Relaxed structures: Pnma Ni2Si(001) on I-42d CuInTe2(110)

6 cells of Ni2Si(001) on 2 of CuInTe2(110), with [1-20] along [1-10]; the film is strained by +3.1% and −3.1% in the plane and +0.5% along its normal. The learned potential PET-MAD placed the film on the substrate, for up to three pairs of terminations. DFT then relaxed up to 6 Å on each side of the interface, with the rest of the substrate held and the rest of the film rigid, and the same atoms of each slab alone.

The interface (22 Cu, 22 In, 96 Ni, 48 Si and 44 Te atoms), relaxed in r2SCAN+rVV10:
232
Lattice="5.0725 7.1672 0 -10.1268 7.1672 0 0 0 50.4" pbc="T T F"
Te -5.306 6.181 6.831
Te 2.293 6.181 6.831
Te -0.016 2.795 6.942
Te -2.543 9.963 6.942
Cu -5.442 3.858 7.751
Cu 2.158 3.858 7.751
In -3.055 7.349 7.765
In 4.545 7.349 7.765
Cu -6.12 7.069 9.095
Cu 1.48 7.069 9.095
Te -6.368 9.681 9.159
Te 1.232 9.681 9.159
In -1.269 3.646 9.29
In -3.797 10.814 9.29
Te -8.665 6.422 9.46
Te -1.065 6.421 9.46
Te -4.971 6.36 11.311
Te 2.629 6.36 11.311
Cu -10.125 7.165 11.447
Cu -2.525 7.165 11.447
In -7.586 10.718 11.465
In 0.013 10.718 11.465
Te -0.085 2.565 11.614
Te -2.612 9.732 11.614
Te -1.348 6.149 13.508
Te -3.875 13.316 13.508
Cu -1.264 3.584 13.659
In -6.327 7.167 13.659
In 1.273 7.167 13.659
Cu -3.791 10.751 13.659
Te -3.711 2.81 13.809
Te -6.238 9.977 13.809
Te 0.089 2.81 15.704
Te -2.438 9.977 15.704
In 0 0 15.854
Cu -5.063 3.584 15.854
Cu 2.536 3.584 15.854
In -2.527 7.167 15.854
Te -5.148 6.149 16.004
Te 2.452 6.149 16.004
Te -6.412 9.732 17.899
Te 1.188 9.732 17.899
In -1.264 3.584 18.049
Cu -6.327 7.167 18.049
Cu 1.273 7.167 18.049
In -3.791 10.751 18.049
Te -8.774 6.394 18.199
Te -1.174 6.394 18.199
Te -4.974 6.394 20.094
Te 2.625 6.394 20.094
Cu 0 0 20.244
In -5.063 3.584 20.244
In 2.536 3.584 20.244
Cu -2.527 7.167 20.244
Te -0.085 2.565 20.394
Te -2.612 9.732 20.394
Te -1.348 6.149 22.289
Te -3.875 13.316 22.289
Cu -1.264 3.584 22.439
In -6.327 7.167 22.439
In 1.273 7.167 22.439
Cu -3.791 10.751 22.439
Te -3.711 2.81 22.59
Te -6.238 9.977 22.59
Te -2.369 9.936 24.374
Te 0.025 2.848 24.513
In -0.013 0.045 24.648
Cu -5.05 3.611 24.603
Cu 2.453 3.569 24.553
In -2.536 7.136 24.656
Te -5.161 6.135 24.794
Te 2.455 6.111 24.755
Te -6.492 9.626 26.529
In -3.954 10.785 26.476
Te 1.215 9.704 26.592
Cu 1.188 7.178 26.679
Cu -6.374 7.08 26.836
In -1.248 3.607 26.954
Te -8.829 6.344 27.027
Te -1.239 6.452 27.069
Te 2.065 6.211 28.874
Te -2.942 9.85 28.91
Te -5.312 5.964 29.001
Te -0.207 1.916 29.111
In -6.806 10.518 29.164
In -4.229 3.258 29.256
Cu -1.949 7.428 29.346
Cu -9.282 6.721 29.639
Ni -3.231 5.563 30.49
Ni 3.577 7.394 30.532
Ni -1.399 11.055 30.502
Ni 0.257 6.524 30.583
Ni -8.337 9.055 30.578
Ni -4.683 10.141 30.618
Si -2.378 3.537 31.043
Si -7.424 7.03 30.967
Si -3.994 7.975 31.002
Si -0.636 8.935 30.968
Si -5.625 12.552 30.984
Si 0.994 4.424 31.061
Ni -0.396 2.586 31.527
Ni -5.426 6.161 31.55
Ni 1.572 8.653 31.558
Ni -3.458 12.249 31.595
Ni -1.937 7.305 31.736
Ni -7.006 10.907 31.699
Ni -4.521 3.757 32.23
Ni -9.582 7.344 32.182
Ni -6.07 8.564 32.168
Ni -1.01 4.966 32.258
Ni 2.287 6.106 32.301
Ni -2.739 9.73 32.314
Si -3.213 5.556 32.794
Si 0.184 6.863 32.819
Si 3.519 8.001 32.799
Si -8.238 9.107 32.849
Si -4.865 10.454 32.836
Si -1.539 11.628 32.8
Ni -7.353 6.657 33.242
Ni -2.297 3.016 33.251
Ni 1.129 4.099 33.293
Ni -3.957 7.722 33.264
Ni -0.572 8.959 33.256
Ni -5.648 12.566 33.262
Ni -0.038 1.986 34.068
Ni -5.103 5.603 34.078
Ni -1.708 6.727 34.112
Ni 1.651 8.014 34.087
Ni -6.748 10.324 34.113
Ni -3.409 11.634 34.098
Si -4.182 2.982 34.486
Si -0.783 4.146 34.49
Si 2.606 5.301 34.503
Si -9.248 6.594 34.47
Si -5.844 7.771 34.476
Si -2.449 8.874 34.494
Ni -2.925 4.795 35.095
Ni 0.489 5.992 35.075
Ni 3.816 7.195 35.075
Ni -7.979 8.386 35.114
Ni -4.558 9.586 35.076
Ni -1.244 10.778 35.055
Ni -2.069 2.41 35.749
Ni -7.13 5.999 35.748
Ni 1.305 3.591 35.772
Ni -3.758 7.18 35.762
Ni -0.373 8.378 35.758
Ni -5.437 11.964 35.76
Si 0.048 1.777 36.367
Si -5.016 5.361 36.367
Si -1.637 6.555 36.367
Si 1.741 7.75 36.367
Si -6.701 10.139 36.367
Si -3.322 11.334 36.367
Ni -4.243 3.213 36.736
Ni -0.864 4.408 36.736
Ni 2.514 5.602 36.736
Ni -9.306 6.797 36.736
Ni -5.928 7.991 36.736
Ni -2.549 9.186 36.736
Ni -3.101 5.359 37.612
Ni 0.278 6.554 37.612
Ni 3.656 7.749 37.612
Ni -8.165 8.943 37.612
Ni -4.786 10.138 37.612
Ni -1.407 11.332 37.612
Si -2.328 3.212 37.98
Si 1.051 4.406 37.98
Si -7.391 6.795 37.98
Si -4.013 7.99 37.98
Si -0.634 9.184 37.98
Si -5.697 12.768 37.98
Ni -0.208 2.575 38.608
Ni -5.271 6.159 38.608
Ni -1.892 7.353 38.608
Ni 1.486 8.548 38.608
Ni -6.956 10.937 38.608
Ni -3.577 12.131 38.608
Ni -4.432 3.776 39.217
Ni -1.053 4.97 39.217
Ni 2.325 6.165 39.217
Ni -9.495 7.359 39.217
Ni -6.117 8.554 39.217
Ni -2.738 9.748 39.217
Si -3.168 5.579 39.906
Si 0.211 6.773 39.906
Si 3.589 7.968 39.906
Si -8.231 9.162 39.906
Si -4.853 10.357 39.906
Si -1.474 11.551 39.906
Ni -2.253 2.987 40.228
Ni 1.125 4.182 40.228
Ni -7.317 6.571 40.228
Ni -3.938 7.765 40.228
Ni -0.559 8.96 40.228
Ni -5.623 12.544 40.228
Ni -0.018 2.032 41.096
Ni -5.081 5.616 41.096
Ni -1.703 6.811 41.096
Ni 1.676 8.005 41.096
Ni -6.766 10.394 41.096
Ni -3.388 11.589 41.096
Si -4.18 3.062 41.442
Si -0.801 4.256 41.442
Si 2.578 5.451 41.442
Si -9.243 6.645 41.442
Si -5.865 7.84 41.442
Si -2.486 9.034 41.442
Ni -2.925 4.891 42.265
Ni 0.453 6.085 42.265
Ni 3.832 7.28 42.265
Ni -7.989 8.474 42.265
Ni -4.61 9.669 42.265
Ni -1.231 10.863 42.265
Ni -2.068 2.46 42.665
Ni 1.311 3.655 42.665
Ni -7.131 6.044 42.665
Ni -3.753 7.238 42.665
Ni -0.374 8.433 42.665
Ni -5.437 12.017 42.665
Si 0.046 1.855 43.403
Si -5.018 5.439 43.403
Si -1.639 6.633 43.403
Si 1.739 7.828 43.403
Si -6.703 10.217 43.403
Si -3.324 11.411 43.403
Ni -4.239 3.226 43.607
Ni -0.86 4.421 43.607
Ni 2.519 5.615 43.607
Ni -9.302 6.81 43.607
Ni -5.924 8.004 43.607
Ni -2.545 9.199 43.607

The strained slab of Pnma Ni2Si(001) alone (96 Ni and 48 Si atoms), relaxed in r2SCAN+rVV10:
144
Lattice="5.0725 7.1672 0 -10.1268 7.1672 0 0 0 25.92" pbc="T T F"
Ni -3.11 5.32 6.511
Ni 0.267 6.517 6.511
Ni 3.647 7.714 6.511
Ni -8.173 8.905 6.511
Ni -4.795 10.1 6.511
Ni -1.417 11.295 6.511
Si -2.34 3.131 6.745
Si 1.038 4.328 6.745
Si -7.404 6.716 6.746
Si -4.026 7.912 6.746
Si -0.648 9.106 6.746
Si -5.711 12.691 6.746
Ni -0.22 2.516 7.424
Ni -5.285 6.099 7.424
Ni -1.908 7.293 7.424
Ni 1.471 8.487 7.424
Ni -6.97 10.877 7.423
Ni -3.592 12.071 7.424
Ni -4.428 3.664 7.862
Ni -1.05 4.858 7.861
Ni 2.329 6.054 7.859
Ni -9.491 7.248 7.862
Ni -6.113 8.442 7.862
Ni -2.735 9.637 7.862
Si -3.19 5.541 8.674
Si 0.189 6.734 8.675
Si 3.568 7.929 8.675
Si -8.253 9.127 8.674
Si -4.876 10.32 8.674
Si -1.496 11.513 8.674
Ni -2.284 2.976 9.045
Ni 1.094 4.173 9.045
Ni -7.348 6.56 9.045
Ni -3.969 7.754 9.045
Ni -0.591 8.948 9.045
Ni -5.655 12.535 9.045
Ni -0.045 2.013 9.883
Ni -5.109 5.595 9.883
Ni -1.731 6.79 9.884
Ni 1.648 7.984 9.884
Ni -6.795 10.376 9.884
Ni -3.416 11.568 9.883
Si -4.185 2.978 10.252
Si -0.807 4.172 10.252
Si 2.571 5.369 10.252
Si -9.248 6.562 10.252
Si -5.87 7.755 10.252
Si -2.492 8.95 10.252
Ni -2.928 4.799 10.885
Ni 0.451 5.994 10.885
Ni 3.83 7.189 10.885
Ni -7.991 8.383 10.884
Ni -4.613 9.577 10.884
Ni -1.234 10.772 10.885
Ni -2.088 2.413 11.55
Ni 1.29 3.607 11.55
Ni -7.152 5.996 11.55
Ni -3.773 7.191 11.55
Ni -0.394 8.386 11.55
Ni -5.458 11.969 11.55
Si 0.028 1.786 12.155
Si -5.035 5.37 12.155
Si -1.657 6.564 12.155
Si 1.722 7.759 12.155
Si -6.72 10.148 12.155
Si -3.342 11.343 12.155
Ni -4.263 3.222 12.524
Ni -0.884 4.417 12.524
Ni 2.495 5.611 12.524
Ni -9.326 6.806 12.524
Ni -5.947 8 12.524
Ni -2.569 9.195 12.524
Ni -3.121 5.369 13.399
Ni 0.258 6.563 13.399
Ni 3.637 7.758 13.399
Ni -8.184 8.952 13.399
Ni -4.805 10.147 13.399
Ni -1.427 11.341 13.399
Si -2.347 3.221 13.768
Si 1.031 4.415 13.768
Si -7.411 6.804 13.768
Si -4.032 7.999 13.768
Si -0.653 9.193 13.768
Si -5.717 12.777 13.768
Ni -0.227 2.584 14.396
Ni -5.291 6.168 14.396
Ni -1.912 7.362 14.396
Ni 1.467 8.557 14.396
Ni -6.976 10.946 14.396
Ni -3.597 12.14 14.396
Ni -4.452 3.785 15.005
Ni -1.073 4.979 15.005
Ni 2.306 6.174 15.005
Ni -9.515 7.368 15.005
Ni -6.136 8.563 15.005
Ni -2.758 9.757 15.005
Si -3.187 5.588 15.693
Si 0.191 6.782 15.693
Si 3.57 7.977 15.693
Si -8.251 9.171 15.693
Si -4.872 10.366 15.693
Si -1.493 11.56 15.693
Ni -2.273 2.996 16.016
Ni 1.106 4.191 16.016
Ni -7.336 6.58 16.016
Ni -3.957 7.774 16.016
Ni -0.579 8.969 16.016
Ni -5.642 12.553 16.016
Ni -0.037 2.041 16.884
Ni -5.101 5.625 16.884
Ni -1.722 6.82 16.884
Ni 1.656 8.014 16.884
Ni -6.786 10.403 16.884
Ni -3.407 11.598 16.884
Si -4.199 3.071 17.23
Si -0.821 4.265 17.23
Si 2.558 5.46 17.23
Si -9.263 6.654 17.23
Si -5.884 7.849 17.23
Si -2.505 9.043 17.23
Ni -2.945 4.9 18.053
Ni 0.434 6.094 18.053
Ni 3.812 7.289 18.053
Ni -8.008 8.483 18.053
Ni -4.63 9.678 18.053
Ni -1.251 10.872 18.053
Ni -2.087 2.469 18.453
Ni 1.291 3.664 18.453
Ni -7.151 6.053 18.453
Ni -3.772 7.247 18.453
Ni -0.393 8.442 18.453
Ni -5.457 12.026 18.453
Si 0.026 1.864 19.191
Si -5.037 5.448 19.191
Si -1.659 6.642 19.191
Si 1.72 7.837 19.191
Si -6.722 10.226 19.191
Si -3.344 11.42 19.191
Ni -4.258 3.235 19.395
Ni -0.88 4.43 19.395
Ni 2.499 5.624 19.395
Ni -9.322 6.819 19.395
Ni -5.943 8.013 19.395
Ni -2.564 9.208 19.395

The interface (22 Cu, 22 In, 96 Ni, 48 Si and 44 Te atoms), relaxed in r2SCAN+rVV10:
232
Lattice="5.0725 7.1672 0 -10.1268 7.1672 0 0 0 50.4" pbc="T T F"
Te -5.306 6.181 6.759
Te 2.293 6.181 6.759
Te -0.016 2.795 6.869
Te -2.543 9.963 6.869
Cu -5.442 3.858 7.679
Cu 2.158 3.858 7.679
In -3.055 7.349 7.692
In 4.545 7.349 7.692
Cu -6.12 7.069 9.023
Cu 1.48 7.069 9.023
Te -6.368 9.681 9.087
Te 1.232 9.681 9.087
In -1.269 3.646 9.218
In -3.797 10.814 9.218
Te -8.665 6.422 9.387
Te -1.065 6.421 9.387
Te -4.971 6.36 11.238
Te 2.629 6.36 11.238
Cu -10.125 7.165 11.374
Cu -2.525 7.165 11.374
In -7.586 10.718 11.393
In 0.013 10.718 11.393
Te -0.085 2.565 11.541
Te -2.612 9.732 11.541
Te -1.348 6.149 13.436
Te -3.875 13.316 13.436
Cu -1.264 3.584 13.586
In -6.327 7.167 13.586
In 1.273 7.167 13.586
Cu -3.791 10.751 13.586
Te -3.711 2.81 13.737
Te -6.238 9.977 13.737
Te 0.089 2.81 15.631
Te -2.438 9.977 15.631
In 0 0 15.781
Cu -5.063 3.584 15.781
Cu 2.536 3.584 15.781
In -2.527 7.167 15.781
Te -5.148 6.149 15.932
Te 2.452 6.149 15.932
Te -6.412 9.732 17.826
Te 1.188 9.732 17.826
In -1.264 3.584 17.977
Cu -6.327 7.167 17.977
Cu 1.273 7.167 17.977
In -3.791 10.751 17.977
Te -8.774 6.394 18.127
Te -1.174 6.394 18.127
Te -4.974 6.394 20.022
Te 2.625 6.394 20.022
Cu 0 0 20.172
In -5.063 3.584 20.172
In 2.536 3.584 20.172
Cu -2.527 7.167 20.172
Te -0.085 2.565 20.322
Te -2.612 9.732 20.322
Te -1.348 6.149 22.217
Te -3.875 13.316 22.217
Cu -1.264 3.584 22.367
In -6.327 7.167 22.367
In 1.273 7.167 22.367
Cu -3.791 10.751 22.367
Te -3.711 2.81 22.517
Te -6.238 9.977 22.517
Te -2.356 9.901 24.285
In -0.04 0.074 24.536
Te 0.054 2.863 24.463
Cu -5.074 3.697 24.489
In -2.521 7.097 24.582
Cu -7.585 10.662 24.613
Te 2.46 6.069 24.658
Te -5.172 6.219 24.741
In -3.962 10.796 26.342
Te 1.113 9.681 26.437
Cu 1.051 7.138 26.47
Te -8.673 6.386 26.793
Cu -6.242 7.326 26.797
Te -6.511 9.87 26.837
In -1.346 3.425 26.908
Te -1.29 6.289 26.971
Te 2.327 6.723 28.663
Te -2.754 9.66 28.716
Te 0.593 2.823 28.917
Te -5.222 5.997 28.853
Cu -2.865 6.941 28.899
In 0.234 10.232 29.037
Cu -4.336 13.52 29.213
In -5.975 11.446 29.411
Ni 1.625 4.781 30.31
Ni 1.604 8.386 30.473
Ni -8.816 8.267 30.6
Ni -3.603 11.488 30.603
Ni -3.504 5.021 30.661
Ni -3.46 8.371 30.895
Si -7.718 6.37 31.037
Si -1.96 6.618 31.031
Si -2.362 3.079 31.085
Si -7.608 10.049 31.225
Ni -5.395 6.583 31.335
Si 2.701 6.557 31.303
Si -1.997 10.046 31.296
Ni -0.042 3.002 31.407
Ni 0.233 6.527 31.513
Ni -5.354 10.007 31.545
Ni 0.212 10.164 31.546
Ni -5.127 13.581 31.54
Ni -1.699 1.245 32.338
Ni -1.562 4.808 32.31
Ni -6.978 8.197 32.318
Ni 3.297 4.682 32.392
Ni -1.367 8.271 32.413
Ni -1.734 11.923 32.365
Si 0.538 1.121 32.731
Si 0.703 4.708 32.691
Si -4.529 4.872 32.716
Si 0.843 8.34 32.723
Si -4.523 11.79 32.746
Si -4.727 8.247 32.765
Ni -3.12 6.613 33.213
Ni -3.198 9.968 33.281
Ni -3.121 3.064 33.385
Ni -8.31 6.456 33.438
Ni 1.863 2.892 33.456
Ni 1.937 6.509 33.487
Ni -0.632 2.956 33.966
Ni -5.727 6.495 33.977
Ni -0.59 6.505 34.028
Ni 4.412 6.513 34.032
Ni -0.615 10.143 33.999
Ni -5.741 10.069 34.054
Si -1.947 4.761 34.589
Si -7.054 8.276 34.628
Si -1.929 8.305 34.615
Si 3.125 8.337 34.632
Si -1.982 11.871 34.626
Si 3.116 4.715 34.673
Ni 0.804 1.14 35.006
Ni -4.217 4.749 34.99
Ni 0.836 4.715 35.002
Ni -4.224 8.287 34.99
Ni 0.838 8.328 35.002
Ni -4.239 11.868 35.004
Ni -2.555 2.958 35.873
Ni -7.623 6.505 35.89
Ni -2.56 6.52 35.855
Ni 2.511 6.529 35.901
Ni -7.628 10.084 35.901
Ni -2.558 10.087 35.857
Si 0.225 2.931 36.241
Si -4.838 6.515 36.241
Si 0.228 6.515 36.241
Si -4.835 10.099 36.241
Si 0.231 10.099 36.241
Si -4.832 13.682 36.241
Ni -1.083 1.136 36.869
Ni -6.146 4.719 36.869
Ni -1.08 4.719 36.869
Ni -6.143 8.303 36.869
Ni -1.077 8.303 36.869
Ni -6.14 11.886 36.869
Ni -3.615 4.721 37.516
Ni 1.451 4.721 37.516
Ni -8.679 8.305 37.516
Ni -3.612 8.305 37.516
Ni 1.454 8.305 37.516
Ni -3.609 11.888 37.516
Si -2.31 2.933 38.145
Si -7.374 6.516 38.145
Si -2.307 6.516 38.145
Si 2.759 6.516 38.145
Si -7.371 10.1 38.145
Si -2.304 10.1 38.145
Ni -0.025 2.917 38.512
Ni -5.089 6.501 38.512
Ni -0.022 6.501 38.512
Ni -5.086 10.085 38.512
Ni -0.019 10.085 38.512
Ni -5.083 13.668 38.512
Ni -1.666 4.718 39.376
Ni -6.729 8.302 39.376
Ni -1.663 8.301 39.376
Ni 3.404 8.301 39.376
Ni -6.726 11.885 39.376
Ni -1.659 11.885 39.376
Si 0.609 1.129 39.77
Si -4.454 4.713 39.77
Si 0.612 4.713 39.77
Si -4.451 8.296 39.77
Si 0.615 8.296 39.77
Si -4.448 11.88 39.77
Ni -3.136 2.923 40.378
Ni 1.93 2.923 40.378
Ni -8.2 6.506 40.378
Ni -3.133 6.506 40.378
Ni 1.933 6.506 40.378
Ni -3.13 10.09 40.378
Ni -0.591 2.923 40.981
Ni -5.655 6.507 40.981
Ni -0.588 6.507 40.981
Ni 4.478 6.507 40.981
Ni -5.652 10.091 40.981
Ni -0.585 10.09 40.981
Si -1.95 4.716 41.626
Si 3.117 4.716 41.626
Si -7.013 8.3 41.626
Si -1.947 8.3 41.626
Si 3.12 8.3 41.626
Si -1.944 11.883 41.626
Ni -4.168 4.716 42.053
Ni 0.898 4.716 42.053
Ni -9.231 8.299 42.053
Ni -4.165 8.299 42.053
Ni 0.902 8.299 42.053
Ni -4.162 11.883 42.053
Ni -2.567 2.925 42.887
Ni -7.63 6.509 42.887
Ni -2.564 6.509 42.887
Ni 2.502 6.509 42.887
Ni -7.627 10.092 42.887
Ni -2.561 10.092 42.887
Si 0.213 2.925 43.283
Si -4.85 6.509 43.283
Si 0.217 6.509 43.283
Si -4.847 10.093 43.283
Si 0.219 10.093 43.283
Si -4.844 13.676 43.283
Ni -1.046 1.135 43.666
Ni -6.109 4.718 43.666
Ni -1.042 4.718 43.666
Ni -6.106 8.302 43.666
Ni -1.039 8.302 43.666
Ni -6.103 11.885 43.666

The strained slab of Pnma Ni2Si(001) alone (96 Ni and 48 Si atoms), relaxed in r2SCAN+rVV10:
144
Lattice="5.0725 7.1672 0 -10.1268 7.1672 0 0 0 26.88" pbc="T T F"
Ni 1.396 4.685 6.895
Ni -3.668 8.268 6.895
Ni 1.402 8.619 7.112
Ni -3.662 12.202 7.111
Ni -3.615 4.457 7.163
Ni -8.678 8.042 7.162
Si -2.043 2.938 7.299
Si -7.107 6.522 7.299
Si -2.459 6.42 7.383
Si 2.401 6.597 7.419
Si -7.522 10.005 7.383
Si -2.663 10.18 7.419
Ni 0.09 2.867 7.838
Ni -4.974 6.45 7.838
Ni -0.079 6.575 7.8
Ni -0.367 10.091 7.838
Ni -5.143 10.158 7.8
Ni -5.43 13.675 7.838
Ni -1.563 4.721 8.64
Ni 3.231 4.704 8.604
Ni -6.627 8.304 8.64
Ni -1.833 8.287 8.604
Ni 3.336 8.325 8.662
Ni -1.729 11.908 8.662
Si 0.658 4.748 9.014
Si -4.406 8.331 9.014
Si 0.446 1.071 9.12
Si -4.619 4.655 9.12
Si 0.415 8.349 9.085
Si -4.647 11.933 9.084
Ni -3.189 2.943 9.61
Ni -8.253 6.526 9.61
Ni 1.897 2.86 9.703
Ni -3.167 6.443 9.703
Ni 1.864 6.569 9.739
Ni -3.199 10.152 9.739
Ni -0.655 2.924 10.314
Ni -5.718 6.508 10.314
Ni -0.662 6.532 10.329
Ni -5.726 10.116 10.329
Ni 4.378 6.505 10.38
Ni -0.686 10.089 10.38
Si -1.98 4.716 10.909
Si 3.029 4.712 10.898
Si -7.043 8.3 10.909
Si -2.035 8.296 10.898
Si 3.068 8.323 10.935
Si -1.996 11.907 10.935
Ni -4.248 4.72 11.33
Ni 0.779 4.722 11.306
Ni -9.311 8.304 11.33
Ni -4.285 8.305 11.306
Ni 0.809 8.317 11.317
Ni -4.254 11.9 11.317
Ni -2.595 2.94 12.175
Ni -7.659 6.523 12.175
Ni -2.59 6.516 12.189
Ni 2.468 6.51 12.199
Ni -7.654 10.1 12.189
Ni -2.595 10.094 12.199
Si 0.19 2.934 12.555
Si -4.873 6.518 12.555
Si 0.193 6.518 12.555
Si -4.87 10.101 12.555
Si 0.196 10.101 12.555
Si -4.867 13.685 12.555
Ni -1.118 1.138 13.183
Ni -6.182 4.722 13.183
Ni -1.115 4.722 13.183
Ni -6.179 8.305 13.183
Ni -1.112 8.305 13.183
Ni -6.176 11.889 13.183
Ni -3.65 4.724 13.83
Ni 1.416 4.724 13.83
Ni -8.714 8.307 13.83
Ni -3.647 8.307 13.83
Ni 1.419 8.307 13.83
Ni -3.644 11.891 13.83
Si -2.345 2.935 14.459
Si -7.409 6.519 14.459
Si -2.342 6.519 14.459
Si 2.724 6.519 14.459
Si -7.406 10.103 14.459
Si -2.339 10.103 14.459
Ni -0.061 2.92 14.827
Ni -5.124 6.504 14.827
Ni -0.058 6.504 14.827
Ni -5.121 10.087 14.827
Ni -0.054 10.087 14.827
Ni -5.118 13.671 14.827
Ni -1.701 4.721 15.69
Ni -6.764 8.304 15.69
Ni -1.698 8.304 15.69
Ni 3.369 8.304 15.69
Ni -6.761 11.888 15.69
Ni -1.695 11.888 15.69
Si 0.574 1.132 16.084
Si -4.49 4.716 16.084
Si 0.577 4.715 16.084
Si -4.487 8.299 16.084
Si 0.58 8.299 16.084
Si -4.484 11.883 16.084
Ni -3.171 2.926 16.692
Ni 1.895 2.926 16.692
Ni -8.235 6.509 16.692
Ni -3.168 6.509 16.692
Ni 1.898 6.509 16.692
Ni -3.165 10.093 16.692
Ni -0.626 2.926 17.296
Ni -5.69 6.51 17.296
Ni -0.623 6.509 17.296
Ni 4.443 6.509 17.296
Ni -5.687 10.093 17.296
Ni -0.62 10.093 17.296
Si -1.985 4.719 17.94
Si 3.082 4.719 17.94
Si -7.048 8.303 17.94
Si -1.982 8.302 17.94
Si 3.085 8.302 17.94
Si -1.979 11.886 17.94
Ni -4.203 4.718 18.367
Ni 0.863 4.718 18.367
Ni -9.267 8.302 18.367
Ni -4.2 8.302 18.367
Ni 0.866 8.302 18.367
Ni -4.197 11.886 18.367
Ni -2.602 2.928 19.202
Ni -7.666 6.511 19.202
Ni -2.599 6.511 19.202
Ni 2.467 6.511 19.202
Ni -7.663 10.095 19.202
Ni -2.596 10.095 19.202
Si 0.178 2.928 19.597
Si -4.885 6.512 19.597
Si 0.181 6.512 19.597
Si -4.882 10.095 19.597
Si 0.184 10.095 19.597
Si -4.879 13.679 19.597
Ni -1.081 1.137 19.98
Ni -6.144 4.721 19.98
Ni -1.078 4.721 19.98
Ni -6.141 8.304 19.98
Ni -1.075 8.304 19.98
Ni -6.138 11.888 19.98
